Relaxed structures: In0.625Al0.375As/In0.6875Ga0.3125As0.1875P0.8125 on InP(001)

Each layer is strained to the substrate's lattice, and an alloy is one quasirandom cell.

A superlattice of the two layers (Al7As28Ga6In35P20), relaxed in r2SCAN:
96
Lattice="8.3226 0 0 0 8.3226 0 0 0 34.9195" pbc="T T T"
Al 4.156 4.163 0.724
In 4.144 8.318 0.711
In 0.02 0.001 0.773
In 0.005 4.157 0.813
As 2.213 4.162 2.216
As 6.109 4.159 2.184
As 6.226 0 2.274
As 2.1 8.32 2.328
In 2.132 2.118 3.838
In 6.195 2.112 3.784
In 2.13 6.203 3.84
In 6.197 6.209 3.782
As 8.298 2.19 5.314
As 8.297 6.132 5.315
As 4.192 2.079 5.449
As 4.193 6.242 5.447
In 8.268 0 6.755
Al 4.199 4.161 6.765
Al 8.277 4.161 6.752
Al 4.202 8.322 6.769
As 2.077 4.161 8
As 2.182 8.322 8.107
As 6.235 4.161 8.189
As 6.123 -0.001 8.296
In 2.123 2.113 9.606
Al 6.203 2.109 9.603
In 2.122 6.209 9.607
Al 6.204 6.213 9.605
As 8.223 2.072 10.97
As 8.223 6.249 10.973
As 4.267 2.182 11.114
As 4.267 6.141 11.116
In 8.28 0.001 12.544
In 8.288 4.159 12.518
In 4.203 0 12.589
Al 4.196 4.16 12.555
As 2.169 4.159 13.934
As 6.15 4.16 14.008
As 2.057 0.002 14.08
As 6.266 0.001 14.18
In 2.073 2.132 15.588
In 6.248 2.146 15.645
In 2.073 6.19 15.581
In 6.248 6.175 15.642
As 4.143 6.208 17.147
As 4.145 2.112 17.155
As 0.014 2.221 17.203
As 0.016 6.101 17.194
In 4.194 8.318 18.64
In 8.294 8.319 18.584
Ga 0.011 4.165 18.71
In 4.138 4.164 18.748
P 1.952 4.163 20.113
P 6.359 4.172 20.055
As 2.068 8.32 20.117
P 6.258 8.31 20.087
In 6.284 2.082 21.512
In 2.029 2.107 21.622
In 2.038 6.215 21.628
In 6.279 6.239 21.556
P 4.197 2.101 22.955
P 4.18 6.221 23.003
P 8.273 1.986 23.083
P 8.296 6.338 23.108
In 4.232 0.021 24.423
Ga 8.254 0.01 24.421
In 8.291 4.153 24.441
In 4.199 4.138 24.457
As 1.968 0.093 25.786
P 2.072 4.072 25.844
P 6.258 4.171 25.937
P 6.364 8.319 25.879
Ga 6.328 2.092 27.139
Ga 1.99 2.126 27.169
In 2.048 6.213 27.213
Ga 6.294 6.235 27.183
As 4.172 2.068 28.371
P 8.305 2.181 28.514
P 4.286 6.252 28.452
P 8.213 6.149 28.593
In 8.262 0.021 29.923
In 4.194 4.177 29.903
Ga 8.28 4.15 29.907
In 4.233 8.304 29.915
P 1.976 4.168 31.215
P 6.341 4.144 31.296
P 6.237 0.01 31.443
As 2.095 8.315 31.38
In 6.244 2.125 32.836
In 2.077 2.173 32.798
In 2.066 6.147 32.814
In 6.256 6.192 32.811
P 0.013 2.095 34.264
P 4.149 2.205 34.293
P 4.158 6.114 34.28
P 0.003 6.224 34.272
